Relaxed structures from a DFT study of these cases:
- MoOCl4 adsorbed on a full inhibitor layer of acetylacetone (enol) (bound by Hacac + OH* → C5H7O2* + H2O; 3.6 per nm²), less one molecule per cell, on amorphous Al2O3 with 7.2 OH per nm²
- the reaction [C5H7O2]* + MoOCl4 → Cl* + [C5H7O2]MoOCl3* at a full inhibitor layer of acetylacetone (enol) (bound by Hacac + OH* → C5H7O2* + H2O; 3.6 per nm²) on amorphous Al2O3 with 7.2 OH per nm²
- the reaction O-H* + MoOCl4 → O-MoOCl3* + HCl at a full inhibitor layer of acetylacetone (enol) (bound by Hacac + OH* → C5H7O2* + H2O; 3.6 per nm²), less one molecule per cell, on amorphous Al2O3 with 7.2 OH per nm²
- the reaction O-H* + MoOCl4 → O-MoOCl3* + HCl at a full inhibitor layer of acetylacetone (enol) (bound by Hacac + OH* → C5H7O2* + H2O; 3.6 per nm²) on amorphous Al2O3 with 7.2 OH per nm²
- MoOCl4 adsorbed on a full inhibitor layer of acetylacetone (enol) (bound by Hacac + OH* → C5H7O2* + H2O; 3.6 per nm²) on amorphous Al2O3 with 7.2 OH per nm²

They can include metastable forms and reference structures, such as a clean host or a free molecule. Learned potentials proposed many of the starting structures, and made any amorphous part.

A slab (Al36C15Cl4H32MoO65), relaxed in r2SCAN+rVV10 with the first 52 atoms held:
153
Lattice="10.3634 0 0 -0.0736 10.699 0 0 0 30" pbc="T T F"
H 0.559 4.656 6
H 9.607 0.713 6.199
H 5.632 10.403 6.731
O 0.467 5.129 6.829
O 9.748 10.666 6.761
H 9.216 6.821 7.071
O 5.081 10.394 7.52
H 5.85 3.325 7.611
H 1.074 0.032 7.696
O 8.667 6.339 7.703
O 9.895 2.857 7.856
O 7.309 9.059 7.923
O 7.394 1.112 8.008
O 5.21 2.731 8.013
O 2.407 3.369 8.13
Al 9.449 4.684 8.081
Al 1.776 5.05 8.104
O 2.843 6.349 8.106
Al 8.641 10.293 8.097
O 1.708 0.529 8.281
Al 1.059 2.227 8.485
Al 5.694 1.061 8.626
O 7.882 4.029 8.639
O 9.609 8.793 8.656
Al 8.473 2.212 8.85
Al 5.698 9.097 8.78
Al 8.071 7.672 8.858
O 3.776 9.044 9.201
Al 3.864 3.176 9.336
O 0.419 4.942 9.326
O 9.387 0.712 9.424
Al 3.141 7.388 9.432
O 4.031 1.361 9.509
O 6.329 7.542 9.528
Al 2.936 10.63 9.5
O 5.972 10.427 9.972
Al 6.879 4.149 10.114
O 0.801 2.328 10.245
O 5.134 4.168 10.174
Al 10.305 8.272 10.16
O 1.593 7.613 10.329
O 9.011 7.104 10.36
O 7.605 2.534 10.503
O 2.728 4.054 10.619
Al 0.226 0.58 10.739
O 4.096 6.629 10.674
Al 0.954 4.024 10.781
O 1.936 10.629 10.955
O 7.274 5.504 11.122
Al 5.875 6.843 11.183
O 9.971 9.604 11.252
Al 4.009 4.947 11.604
Al 5.898 10.112 11.638
Al 8.886 5.952 11.721
O 10.022 4.57 11.912
Al 8.025 1.827 12.085
Al 1.998 7.264 12.071
O 9.712 1.267 12.218
O 6.423 8.444 12.196
O 4.391 10.486 12.495
O 6.833 0.62 12.553
O 2.499 5.652 12.552
O 5.226 5.992 12.624
O 0.261 7.397 12.605
O 4.558 3.538 12.726
Al 2.548 10.401 12.687
Al 10.099 9.105 12.896
O 2.711 8.544 13.065
O 7.73 3.163 13.191
O 2.361 1.37 13.38
O 8.609 5.915 13.584
O 0.835 10.231 13.58
Al 6.058 3.298 13.745
Al 0.303 1.192 13.77
Al 3.534 2.567 13.811
Al 9.577 4.307 13.773
Al 7.124 8.455 13.883
Al 5.4 0.215 14.002
O 0.354 2.951 14.035
O 8.878 8.52 14.008
Al 2.303 5.318 14.281
Al 5.167 6.121 14.337
Al 10.006 6.982 14.372
O 5.105 1.884 14.473
H 1.204 3.235 14.481
O 0.585 5.48 14.481
O 6.722 9.982 14.694
O 2.73 3.742 14.8
O 6.538 7.119 14.847
O 6.045 4.661 14.858
O 3.511 6.562 14.873
Al 2.89 8.32 14.93
O 4.03 9.877 14.93
O 9.305 1.018 15.034
O 0.994 8.056 15.123
Al 7.571 5.564 15.346
O 8.741 4.133 15.438
H 0.631 8.785 15.644
Al 7.948 0.044 15.834
H 4.178 9.89 15.891
Al 9.084 2.544 16.114
O 9.113 6.634 16.06
O 7.411 1.747 16.22
O 0.55 2.314 16.543
H 3.032 1.853 16.705
O 3.042 8.565 16.723
H 1.329 6.754 16.843
O 9.155 9.83 16.829
H 6.745 1.953 16.878
H 0.931 5.039 16.881
H 2.356 0.273 17.13
O 6.841 5.692 17.104
C 9.632 6.236 17.199
O 6.58 10.25 17.211
C 0.722 6.008 17.348
H 3.113 7.768 17.25
C 2.469 1.312 17.468
C 1.114 1.918 17.612
H 0.817 8.733 17.885
O 8.833 2.857 17.987
Cl 3.652 4.536 17.956
C 9.145 9.425 18.053
C 7.446 5.805 18.203
C 8.833 5.969 18.291
H 3.017 1.299 18.41
H 0.979 5.954 18.402
C 6.738 9.733 18.355
C 0.113 9.087 18.64
H 4.708 9.175 18.567
C 7.998 9.338 18.834
C 0.486 2.01 18.863
C 9.553 2.518 18.985
H 0.537 10.011 19.048
H 9.317 5.812 19.245
C 5.508 9.581 19.19
H 5.769 6.365 19.362
C 6.635 5.705 19.455
H 0.032 8.368 19.454
H 5.182 10.571 19.522
H 6.282 4.674 19.56
H 1.026 1.713 19.75
H 8.082 8.943 19.837
Cl 3.104 7.012 19.872
H 5.669 8.955 20.067
Mo 3.331 4.725 20.196
C 8.929 2.691 20.334
H 7.203 5.973 20.344
H 7.984 2.142 20.37
Cl 4.406 2.68 20.433
H 8.687 3.746 20.483
O 1.756 4.322 20.499
H 9.579 2.357 21.14
Cl 4.285 5.279 22.217

A slab (Al36C15H32O64), relaxed in r2SCAN+rVV10 with the first 52 atoms held:
147
Lattice="10.3634 0 0 -0.0736 10.699 0 0 0 30" pbc="T T F"
H 0.559 4.656 6
H 9.607 0.713 6.199
H 5.632 10.403 6.731
O 0.467 5.129 6.829
O 9.748 10.666 6.761
H 9.216 6.821 7.071
O 5.081 10.394 7.52
H 5.85 3.325 7.611
H 1.074 0.032 7.696
O 8.667 6.339 7.703
O 9.895 2.857 7.856
O 7.309 9.059 7.923
O 7.394 1.112 8.008
O 5.21 2.731 8.013
O 2.407 3.369 8.13
Al 9.449 4.684 8.081
Al 1.776 5.05 8.104
O 2.843 6.349 8.106
Al 8.641 10.293 8.097
O 1.708 0.529 8.281
Al 1.059 2.227 8.485
Al 5.694 1.061 8.626
O 7.882 4.029 8.639
O 9.609 8.793 8.656
Al 8.473 2.212 8.85
Al 5.698 9.097 8.78
Al 8.071 7.672 8.858
O 3.776 9.044 9.201
Al 3.864 3.176 9.336
O 0.419 4.942 9.326
O 9.387 0.712 9.424
Al 3.141 7.388 9.432
O 4.031 1.361 9.509
O 6.329 7.542 9.528
Al 2.936 10.63 9.5
O 5.972 10.427 9.972
Al 6.879 4.149 10.114
O 0.801 2.328 10.245
O 5.134 4.168 10.174
Al 10.305 8.272 10.16
O 1.593 7.613 10.329
O 9.011 7.104 10.36
O 7.605 2.534 10.503
O 2.728 4.054 10.619
Al 0.226 0.58 10.739
O 4.096 6.629 10.674
Al 0.954 4.024 10.781
O 1.936 10.629 10.955
O 7.274 5.504 11.122
Al 5.875 6.843 11.183
O 9.971 9.604 11.252
Al 4.009 4.947 11.604
Al 5.901 10.114 11.639
Al 8.884 5.951 11.721
O 10.025 4.574 11.917
Al 8.027 1.829 12.083
Al 2.003 7.264 12.069
O 9.713 1.264 12.226
O 6.43 8.445 12.195
O 4.392 10.483 12.499
O 6.835 0.622 12.558
O 2.497 5.649 12.552
O 5.229 5.988 12.62
O 0.267 7.4 12.615
O 4.556 3.532 12.722
Al 2.547 10.396 12.686
Al 10.098 9.104 12.894
O 2.718 8.54 13.068
O 7.733 3.164 13.188
O 2.354 1.367 13.381
O 8.617 5.922 13.592
O 0.837 10.225 13.579
Al 6.058 3.288 13.742
Al 0.321 1.195 13.767
Al 3.53 2.567 13.805
Al 9.587 4.314 13.778
Al 7.128 8.451 13.878
Al 5.394 0.212 14.006
O 0.361 2.955 14.031
O 8.883 8.525 14.017
Al 2.308 5.319 14.278
Al 5.171 6.114 14.324
Al 10.015 6.99 14.387
O 5.09 1.88 14.471
H 1.205 3.241 14.488
O 0.591 5.486 14.497
O 6.717 9.973 14.695
O 2.732 3.743 14.799
O 6.539 7.116 14.841
O 6.048 4.656 14.85
O 3.517 6.556 14.872
Al 2.895 8.313 14.932
O 4.016 9.882 14.942
O 9.359 1.02 15.077
O 1.003 8.067 15.141
Al 7.574 5.566 15.33
O 8.741 4.144 15.44
H 0.634 8.823 15.619
Al 7.946 0.061 15.811
H 4.176 9.88 15.901
O 7.362 1.774 16.056
Al 9.057 2.549 16.106
O 9.121 6.633 16.088
O 0.516 2.52 16.607
H 6.657 1.98 16.673
O 3.084 8.493 16.741
O 9.121 9.832 16.831
H 0.997 5.145 16.854
H 3.033 2.787 16.961
H 1.294 6.874 16.96
H 2.733 1.066 17.126
O 6.827 5.685 17.077
H 3.311 7.656 17.149
C 9.623 6.222 17.23
O 6.567 10.336 17.213
C 0.726 6.057 17.399
C 2.58 2.036 17.614
C 1.112 2.29 17.703
H 0.789 8.785 17.919
O 8.684 2.674 17.978
C 9.103 9.444 18.057
C 7.419 5.741 18.187
C 8.806 5.901 18.299
C 6.703 9.78 18.341
H 0.976 5.93 18.451
H 4.679 9.178 18.526
H 3.058 2.017 18.593
C 0.075 9.146 18.66
C 7.948 9.354 18.827
C 0.434 2.259 18.933
C 9.423 2.467 18.998
H 0.476 10.092 19.041
C 5.455 9.624 19.155
H 9.276 5.716 19.256
H 5.7 6.244 19.315
H 6.176 4.557 19.434
C 6.561 5.58 19.405
H 5.091 10.615 19.441
H 0 8.448 19.493
H 0.988 2.071 19.841
H 8.018 8.946 19.826
H 5.613 9.031 20.054
H 7.889 1.742 20.273
C 8.713 2.457 20.319
H 7.099 5.794 20.327
H 8.276 3.442 20.499
H 9.374 2.2 21.144

A slab (Al36C15Cl4H32MoO65), relaxed in r2SCAN+rVV10 with the first 52 atoms held:
153
Lattice="10.3634 0 0 -0.0736 10.699 0 0 0 30" pbc="T T F"
H 0.559 4.656 6
H 9.607 0.713 6.199
H 5.632 10.403 6.731
O 0.467 5.129 6.829
O 9.748 10.666 6.761
H 9.216 6.821 7.071
O 5.081 10.394 7.52
H 5.85 3.325 7.611
H 1.074 0.032 7.696
O 8.667 6.339 7.703
O 9.895 2.857 7.856
O 7.309 9.059 7.923
O 7.394 1.112 8.008
O 5.21 2.731 8.013
O 2.407 3.369 8.13
Al 9.449 4.684 8.081
Al 1.776 5.05 8.104
O 2.843 6.349 8.106
Al 8.641 10.293 8.097
O 1.708 0.529 8.281
Al 1.059 2.227 8.485
Al 5.694 1.061 8.626
O 7.882 4.029 8.639
O 9.609 8.793 8.656
Al 8.473 2.212 8.85
Al 5.698 9.097 8.78
Al 8.071 7.672 8.858
O 3.776 9.044 9.201
Al 3.864 3.176 9.336
O 0.419 4.942 9.326
O 9.387 0.712 9.424
Al 3.141 7.388 9.432
O 4.031 1.361 9.509
O 6.329 7.542 9.528
Al 2.936 10.63 9.5
O 5.972 10.427 9.972
Al 6.879 4.149 10.114
O 0.801 2.328 10.245
O 5.134 4.168 10.174
Al 10.305 8.272 10.16
O 1.593 7.613 10.329
O 9.011 7.104 10.36
O 7.605 2.534 10.503
O 2.728 4.054 10.619
Al 0.226 0.58 10.739
O 4.096 6.629 10.674
Al 0.954 4.024 10.781
O 1.936 10.629 10.955
O 7.274 5.504 11.122
Al 5.875 6.843 11.183
O 9.971 9.604 11.252
Al 4.009 4.947 11.604
Al 5.898 10.111 11.637
Al 8.886 5.953 11.721
O 10.022 4.57 11.912
Al 8.026 1.827 12.084
Al 1.998 7.264 12.071
O 9.713 1.267 12.22
O 6.424 8.444 12.197
O 4.392 10.486 12.494
O 6.835 0.618 12.553
O 2.499 5.651 12.553
O 5.225 5.993 12.623
O 0.261 7.397 12.605
O 4.558 3.538 12.725
Al 2.548 10.401 12.687
Al 10.099 9.105 12.896
O 2.711 8.544 13.065
O 7.731 3.161 13.191
O 2.363 1.369 13.379
O 8.61 5.916 13.584
O 0.834 10.232 13.581
Al 6.057 3.298 13.742
Al 0.305 1.194 13.77
Al 3.535 2.567 13.812
Al 9.579 4.308 13.774
Al 7.125 8.457 13.882
Al 5.398 0.214 14.002
O 0.354 2.951 14.037
O 8.879 8.521 14.009
Al 2.304 5.319 14.284
Al 5.166 6.124 14.335
Al 10.006 6.983 14.372
O 5.108 1.885 14.473
H 1.208 3.236 14.479
O 0.584 5.481 14.485
O 6.724 9.985 14.695
O 2.726 3.74 14.797
O 6.537 7.121 14.845
O 6.047 4.663 14.852
O 3.511 6.564 14.872
Al 2.89 8.32 14.932
O 4.032 9.877 14.929
O 9.304 1.02 15.036
O 0.993 8.055 15.123
Al 7.57 5.564 15.342
O 8.741 4.134 15.438
H 0.634 8.783 15.65
Al 7.949 0.046 15.836
H 4.174 9.893 15.891
Al 9.091 2.548 16.117
O 9.108 6.637 16.061
O 7.421 1.746 16.241
O 0.558 2.303 16.538
H 3.041 1.845 16.703
O 3.039 8.568 16.722
O 9.156 9.831 16.832
H 6.753 1.956 16.895
H 0.923 5.056 16.898
H 1.318 6.768 16.857
H 2.36 0.267 17.129
O 6.834 5.689 17.096
C 9.621 6.249 17.206
O 6.579 10.241 17.209
H 3.104 7.777 17.261
C 0.709 6.025 17.364
C 2.477 1.305 17.466
C 1.126 1.916 17.608
H 0.826 8.754 17.899
O 8.854 2.885 17.987
Cl 3.596 4.503 18.032
C 9.145 9.417 18.053
C 7.426 5.81 18.201
C 8.814 5.988 18.296
C 6.73 9.713 18.348
H 3.026 1.294 18.407
H 0.965 5.972 18.418
C 0.112 9.098 18.648
H 4.698 9.162 18.559
C 7.991 9.31 18.825
C 0.501 2.023 18.86
C 9.574 2.544 18.985
H 0.52 10.029 19.058
C 5.501 9.563 19.183
H 9.293 5.844 19.254
H 5.737 6.358 19.347
C 6.608 5.707 19.446
H 6.256 4.675 19.548
H 0.036 8.379 19.463
H 5.179 10.555 19.515
H 1.044 1.734 19.749
H 8.074 8.912 19.827
Cl 3.078 7.013 19.911
H 5.657 8.935 20.058
C 8.957 2.729 20.335
Mo 3.276 4.72 20.285
H 7.168 5.978 20.339
H 8.01 2.184 20.38
Cl 4.351 2.667 20.516
H 8.719 3.786 20.479
O 1.699 4.333 20.604
H 9.611 2.4 21.139
Cl 4.271 5.297 22.279
